Relaxed crystal structures

Pb2Mn3O8 (C2/m), relaxed in r2SCAN+rVV10:
{"group": "C2/m", "cell": {"a": 12.333, "b": 5.778, "c": 4.972, "beta": 109.55}, "sites": [["Pb", "4i", 0.2987, 0, 0.8353], ["Mn", "2a", 0, 0, 0], ["Mn", "4h", 0, 0.2544, 0.5], ["O", "4i", 0.0841, 0, 0.3977], ["O", "4i", 0.4063, 0, 0.5348], ["O", "8j", 0.0862, 0.2262, 0.8893]]}

Pb2Mn3O8 (R-3m), relaxed in r2SCAN+rVV10:
{"group": "R-3m", "cell": {"a": 5.761, "c": 18.066}, "sites": [["Pb", "6c", 0, 0, 0.1274], ["Mn", "9e", 0.5, 0, 0], ["O", "6c", 0, 0, 0.3883], ["O", "18h", 0.8189, 0.1811, 0.0555]]}
